Relaxed structures: amorphous Al65Si19La16 oxide

A learned potential made each cell by melting and quenching, and DFT then relaxed it at 0 K.

A cell of the glass, with its volume free (Al24La6O59Si7), relaxed in r2SCAN+rVV10:
96
Lattice="10.5624 0 0 0 10.5624 0 0 0 10.5624" pbc="T T T"
O 8.172 8.293 0.037
O 7.952 3.227 0.092
O 5.349 7.904 0.058
Al 0.499 5.493 0.328
O 2.799 8.566 0.323
La 5.788 2.292 0.363
Al 3.409 4.802 0.502
Al 3.098 10.465 0.616
O 2.738 1.794 0.776
O 1.717 4.392 0.999
Al 6.756 7.792 0.992
O 4.772 0.09 1.141
O 9.391 5.672 1.074
Al 0.996 8.772 1.147
O 10.558 2.16 1.166
Al 8.777 9.534 1.163
O 4.816 4.044 1.295
O 1.071 6.988 1.363
O 8.573 0.712 1.476
Al 1.613 2.773 1.691
O 6.665 6.287 1.917
O 3.552 5.906 1.977
O 7.09 9.2 2.049
O 1.991 10.043 2.036
O 10.025 8.92 2.287
Si 9.477 1.705 2.372
Al 5.234 5.366 2.521
Al 5.811 10.316 2.501
Al 2.199 6.71 2.701
O 6.294 1.426 2.899
O 8.922 3.013 3.073
La 8.45 5.25 3.174
O 1.576 2.905 3.416
O 6.328 4.095 3.364
O 10.356 0.844 3.503
Al 2.93 9.716 3.489
O 2.993 7.981 3.617
O 4.733 9.656 3.715
Al 10.095 9.676 3.841
Si 5.989 2.62 3.926
O 1.253 6.029 4.088
O 4.767 6.065 4.165
O 4.392 2.57 4.334
Al 4.815 7.869 4.452
O 2.353 0.425 4.637
Al 0.971 1.753 4.597
O 8.579 9.685 4.727
O 9.173 7.042 4.772
O 6.606 7.872 4.823
O 0.717 8.887 4.846
La 3.121 4.697 5.045
Al 0.371 7.18 5.093
Si 8.077 8.204 5.3
Al 3.5 1.548 5.432
O 6.747 2.458 5.375
O 2.177 2.609 5.943
O 10.372 1.787 6.012
O 4.19 8.265 6.044
O 4.048 0.593 6.718
Si 6.309 3.198 6.79
O 0.821 7.06 6.813
O 4.761 3.746 6.87
O 8.379 8.419 6.882
La 2.289 9.362 6.92
La 8.568 0.395 6.958
O 7.316 4.466 6.993
Al 0.806 2.778 7.099
O 0.475 4.482 7.114
O 2.836 5.48 7.39
Al 5.308 8.319 7.415
O 6.05 6.774 7.589
Si 1.253 5.749 7.731
O 6.238 9.801 7.707
O 6.607 1.931 7.789
O 0.119 9.849 7.786
Al 5.302 0.682 7.917
Si 6.802 5.513 8.173
Al 4.116 4.744 8.427
O 3.886 8.4 8.527
O 1.239 2.008 8.588
La 9.546 7.911 8.791
O 5.785 4.652 9.09
O 8.1 5.894 9.068
Al 0.467 0.279 9.226
O 9.426 1.156 9.162
O 0.829 6.265 9.234
O 4.47 1.31 9.28
Al 2.795 1.929 9.508
O 3.309 3.659 9.547
O 2.222 0.099 9.588
O 3.616 6.108 9.83
O 10.179 4.103 9.862
Si 3.892 7.724 10.018
Al 9.544 2.504 10.241
Al 8.61 4.81 10.326
O 10.492 9.561 10.485

A cell of the glass, with its volume free (Al24La6O59Si7), relaxed in r2SCAN+rVV10:
96
Lattice="10.5433 0 0 0 10.5433 0 0 0 10.5433" pbc="T T T"
Al 2.012 9.387 0.05
O 2.099 7.591 0.072
O 6.144 9.541 0.151
O 3.174 4.615 0.346
Al 4.677 5.694 0.276
La 8.183 0.08 0.637
O 5.725 4.475 0.74
O 4.917 7.386 0.708
O 3.526 9.846 0.701
O 10.542 5.627 0.828
Al 0.48 7.345 1.116
O 0.567 9.333 1.147
O 6.767 1.834 1.338
Al 10.532 2.273 1.394
Al 7.164 3.742 1.414
Al 4.912 8.99 1.508
Si 7.835 7.02 1.552
O 1.505 2.965 1.665
Si 2.961 3.63 1.744
O 4.067 2.406 1.912
O 9.191 3.256 1.914
O 7.937 5.437 1.926
O 9.317 7.592 1.979
Al 9.649 4.907 2.143
O 10.201 0.835 2.373
O 6.801 7.968 2.379
O 5.29 10.456 2.531
Al 5.646 1.84 2.727
Si 0.455 10.013 2.654
O 1.184 7.448 2.831
O 6.323 3.51 3.089
O 2.943 4.541 3.075
O 4.204 8.132 3.167
O 2.016 10.096 3.227
Al 2.507 8.298 3.55
O 10.071 5.541 3.682
Al 9.904 7.413 3.817
Al 5.858 7.512 3.785
O 10.094 9.241 3.757
O 5.996 5.868 4.126
Al 5.335 10.228 4.276
O 6.007 1.294 4.399
Si 5.96 4.314 4.452
Al 2.831 3.76 4.631
Al 2.35 0.261 4.896
O 8.469 7.452 4.914
O 2.56 2.05 5.018
O 5.966 8.761 5.011
O 4.511 3.91 5.112
Al 0.055 5.231 5.303
O 2.237 8.693 5.314
O 4.001 10.45 5.421
O 9.644 2.368 5.457
O 1.306 4.061 5.542
O 0.546 6.887 5.531
O 0.784 0.465 5.59
O 6.924 3.624 5.584
La 9.042 10.519 5.551
Al 0.84 2.239 5.963
Al 8.505 3.403 6.225
O 9.134 5.053 6.261
Al 7.92 6.506 6.293
Si 1.156 8.093 6.406
La 5.126 1.936 6.5
O 7.182 0.491 6.752
O 6.267 6.034 6.764
La 4.53 8.568 6.969
O 10.457 8.94 7.021
O 2.15 7.655 7.645
O 0.859 2.102 7.723
O 8.611 7.042 7.816
O 8.589 3.092 7.938
O 3.736 4.334 7.855
Al 5.336 5.07 7.896
O 4.933 0.216 8.19
O 6.283 8.586 8.283
Al 6.828 10.322 8.329
O 6.057 3.466 8.353
Al 9.426 8.442 8.419
O 1.271 5.205 8.877
Si 7.412 2.857 9.008
O 8.515 9.803 8.988
Al 1.52 6.911 9.119
Si 1.166 1.481 9.17
Al 2.616 4.094 9.152
La 9.391 5.288 9.21
O 5.111 6.29 9.158
O 1.635 10.46 9.274
O 7.06 1.311 9.374
O 2.513 2.372 9.608
O 10.454 7.58 9.562
Al 6.089 7.791 9.86
O 10.48 1.706 10.258
O 7.954 3.699 10.266
La 4.644 1.155 10.353
O 7.642 7.151 10.493

A cell of the glass, with its volume free (Al24La6O59Si7), relaxed in r2SCAN+rVV10:
96
Lattice="10.5144 0 0 0 10.5144 0 0 0 10.5144" pbc="T T T"
Al 2.505 0.04 0.023
O 6.278 5.014 0.304
Al 7.237 1.095 0.381
O 1.059 1.509 0.361
O 3.499 1.548 0.387
Si 7.854 5.379 0.363
Si 5.525 3.61 0.548
O 5.276 7.992 0.509
O 1.716 4.405 0.684
O 8.886 1.684 0.806
O 8.138 6.896 0.793
O 10.031 9.272 0.818
Al 2.373 2.835 1.024
Si 3.729 7.837 0.994
O 3.158 9.409 1.218
O 6.53 10.267 1.191
O 6.441 2.458 1.308
O 4.2 3.923 1.44
O 8.56 4.327 1.371
La 10.435 5.631 2.293
La 6.835 7.972 2.337
La 4.704 0.698 2.424
Al 8.653 2.84 2.413
O 3.702 6.938 2.368
Si 10.271 9.19 2.387
O 2.437 2.141 2.666
O 10.383 3.086 2.693
Al 4.146 5.267 2.66
O 0.556 7.88 2.905
O 0.607 10.453 2.98
O 8.805 9.237 3.123
Al 0.756 1.666 3.203
O 5.777 5.396 3.23
O 8.223 6.231 3.455
O 2.956 4.528 3.727
O 8.641 1.518 3.83
O 7.731 3.698 3.923
O 4.164 9.456 3.917
Si 7.138 5.229 4.075
O 6.596 10.227 4.214
Al 2.812 2.786 4.41
Al 8.394 10.383 4.388
O 4.372 1.965 4.555
O 0.516 5.612 4.737
O 1.346 1.813 4.838
La 1.902 8.836 4.792
O 5.929 7.835 5.019
Si 5.409 9.348 4.958
Al 2.175 5.265 5.113
Al 8.19 2.575 5.247
O 6.855 5.428 5.687
O 2.897 6.679 5.785
O 8.72 7.327 5.842
O 9.463 10.299 5.806
Al 5.187 1.331 5.941
O 2.445 3.756 6.028
Al 10.215 6.468 6.014
O 6.883 1.836 6.185
Al 7.056 7.4 6.304
O 5.009 10.132 6.314
O 0.456 8.021 6.418
O 9.333 3.072 6.466
O 2.095 10.241 6.682
Al 9.25 8.809 6.784
La 0.629 1.54 6.992
O 7.437 9.024 7.07
Al 6.225 5.13 7.333
O 4.5 4.977 7.387
Al 3.469 6.497 7.439
O 4.777 2.068 7.472
O 9.969 5.545 7.511
Al 3.065 3.928 7.66
O 6.444 6.768 7.85
O 7.224 3.814 7.923
Al 6.497 2.23 8.003
Al 9.056 4.037 8.012
O 3.829 8.092 7.96
Al 2.785 9.477 8.061
O 2.309 5.423 8.357
O 2.478 2.56 8.556
O 9.487 8.259 8.592
La 5.984 8.996 8.868
Al 9.688 6.542 8.997
O 9.882 0.446 9.144
Al 3.973 1.782 9.095
O 9.966 2.972 9.132
O 3.824 10.513 9.084
O 6.916 1.001 9.175
O 8.517 5.272 9.399
O 1.573 9.523 9.393
O 5.171 3.028 9.603
Al 10.362 9.338 9.668
Al 1.845 5.731 10.055
Si 10.092 1.719 10.151
O 0.285 6.455 10.296
O 2.924 7.013 10.417

A cell of the glass, with its volume free (Al24La6O59Si7), relaxed in r2SCAN+rVV10:
96
Lattice="10.5823 0 0 0 10.5823 0 0 0 10.5823" pbc="T T T"
O 6.457 4.633 0.017
La 4.449 8.152 0.172
Al 1.813 0.04 0.401
Si 8.935 1.007 0.419
O 7.656 1.988 0.379
O 2.622 6.597 0.399
O 0.796 9.189 0.418
O 4.737 2.236 0.557
O 9.123 7.847 0.663
Al 0.692 2.91 0.791
Al 9.264 6.115 0.827
O 3.444 10.271 0.929
Si 1.643 5.495 1.046
O 1.913 1.667 1.071
O 6.8 8.896 1.329
Al 6.286 2.11 1.424
Al 3.637 1.321 1.6
Si 6.571 4.921 1.601
O 0.318 6.362 1.613
Al 0.226 8.252 1.835
O 9.157 0.397 1.877
O 7.989 5.658 1.987
O 2.512 4.594 2.054
O 5.326 5.877 2.051
O 10.531 3.533 2.205
O 5.826 0.654 2.264
O 6.455 3.532 2.456
Si 6.13 9.684 2.563
Al 3.875 5.294 2.819
O 1.645 8.748 2.926
O 4.797 8.806 2.872
O 3.624 1.933 3.192
O 9.676 8.617 3.188
Al 8.899 10.195 3.399
Al 3.232 8.356 3.507
O 3.193 6.611 3.725
Al 10.119 3.651 3.839
O 7.229 9.617 3.788
La 7.934 7.16 4.036
O 8.64 2.765 4.146
O 3.863 4.364 4.341
Si 4.034 2.738 4.478
O 9.964 5.283 4.52
Al 7.137 3.391 4.832
O 9.596 0.263 4.855
O 5.587 2.493 4.917
O 6.784 5.131 5.012
O 3.311 8.76 5.193
O 0.355 2.741 5.289
Al 2.801 5.743 5.27
La 0.804 9.173 5.329
Al 9.294 1.792 5.711
O 3.085 2.269 5.711
O 9.451 7.537 5.698
Si 10.331 6.163 5.846
O 1.302 6.746 5.765
Si 1.702 2.959 6.29
O 2.058 4.527 6.33
O 4.157 6.288 6.338
O 6.282 7.572 6.332
Al 4.474 8.078 6.262
O 7.791 2.607 6.382
Al 5.958 5.795 6.415
O 1.992 10.579 6.754
La 5.81 1.06 6.877
O 9.821 5.485 7.24
O 7.469 10.055 7.208
O 4.8 9.391 7.344
O 9.635 1.167 7.47
O 1.31 2.477 7.75
O 6.574 5.036 7.833
Al 6.679 8.592 7.821
Al 0.803 0.78 7.873
O 10.577 9.499 7.922
Al 3.18 10.133 8.05
Al 8.962 10.111 8.091
O 4.066 0.997 8.512
La 2.453 5.777 8.611
Al 9.474 6.607 8.607
O 8.353 8.008 8.555
O 6.25 2.378 8.682
La 8.282 3.389 8.685
O 2.735 8.521 8.754
O 4.065 3.986 9.027
O 0.495 7.102 9.049
O 4.662 6.561 9.112
Al 5.469 5.047 9.202
Al 1.014 8.768 9.219
O 1.69 0.144 9.263
Al 4.626 2.374 9.385
O 6.276 8.808 9.511
O 9.008 5.419 9.84
O 8.651 10.349 9.906
O 10.131 1.927 10.393
Al 7.83 8.745 10.416
O 1.145 4.416 10.49

A cell of the glass, with its volume free (Al24La6O61Si8), relaxed in r2SCAN+rVV10:
99
Lattice="10.5484 0 0 0 10.5484 0 0 0 10.5484" pbc="T T T"
O 10.171 0.386 0.112
O 8.392 3.797 0.07
O 4.053 2.452 0.19
Al 5.216 1.125 0.317
O 1.269 5.896 0.385
Al 0.246 7.328 0.436
O 3.77 5.101 0.472
Al 0.907 1.539 0.653
Si 5.634 5.732 0.733
Al 8.548 5.377 0.865
Al 2.81 6.665 0.863
O 7.133 6.358 0.99
O 1.817 8.243 1.085
O 4.853 7.157 1.153
O 2.072 0.411 1.28
O 7.808 9.506 1.274
Al 4.164 3.661 1.418
La 8.265 1.29 1.708
O 5.775 4.351 1.691
O 10.5 2.369 1.872
O 9.93 7.867 1.875
O 5.63 0.809 1.984
Si 2.168 9.531 1.982
Si 8.793 8.914 2.383
O 9.031 4.794 2.49
O 3.714 9.261 2.501
O 3.048 6.545 2.721
Al 10.392 3.709 2.932
Al 4.518 7.554 2.862
O 3.576 3.537 3.141
O 9.423 10.207 3.203
Al 5.094 10.264 3.224
O 1.092 4.853 3.317
O 5.825 8.612 3.345
O 1.398 9.477 3.438
O 8.216 8.035 3.584
O 7.501 2.015 3.731
Al 2.734 5.143 3.684
O 3.61 0.889 4.017
La 6.936 4.225 4.14
O 5.376 6.248 4.057
La 10.046 6.566 4.121
Al 6.801 7.417 4.352
Si 3.609 2.463 4.484
O 10.06 3.237 4.603
Al 2.511 10.114 4.632
Al 10.198 9.956 4.841
O 7.931 6.079 4.978
O 5.989 10.463 4.959
Al 7.379 1.025 5.145
O 2.163 2.737 5.161
O 4.92 2.822 5.342
O 3.2 5.498 5.327
O 3.752 9.103 5.283
O 10.16 8.336 5.529
O 1.18 0.085 5.631
O 8.903 0.333 5.745
Si 0.676 3.202 5.726
Al 4.853 6.191 5.909
O 5.925 7.846 5.887
Si 5.215 9.322 5.949
O 0.892 4.639 6.436
O 7.315 2.11 6.532
O 5.934 4.869 6.59
O 0.199 2.17 6.884
Al 2.353 5.564 6.94
Al 5.774 2.97 7.073
Al 9.12 1.436 7.184
Al 1.324 0.4 7.37
O 3.923 6.487 7.403
O 5.217 9.904 7.422
La 9.252 7.467 7.621
O 8.778 5.214 7.844
O 1.246 6.725 7.789
O 2.469 9.567 7.916
O 10.272 0.013 8.005
O 4.669 2.078 8.14
Al 6.999 5.407 8.054
O 2.47 1.349 8.227
O 7.071 7.185 8.183
Al 3.978 0.26 8.32
O 2.89 4.424 8.42
O 6.686 3.671 8.559
Al 2.022 8.065 8.652
O 8.889 2.158 8.757
Al 3.088 2.737 9.13
La 0.155 4.497 9.101
Al 3.925 5.781 9.064
O 8.466 9.292 9.199
Si 7.657 2.837 9.523
O 0.382 8.549 9.537
Si 9.919 9.904 9.46
O 5.633 5.699 9.594
O 3.201 7.276 9.704
La 6.374 8.511 9.909
O 4.67 10.343 9.908
O 1.493 2.77 10.108
O 6.82 1.701 10.332
O 9.481 6.322 10.26
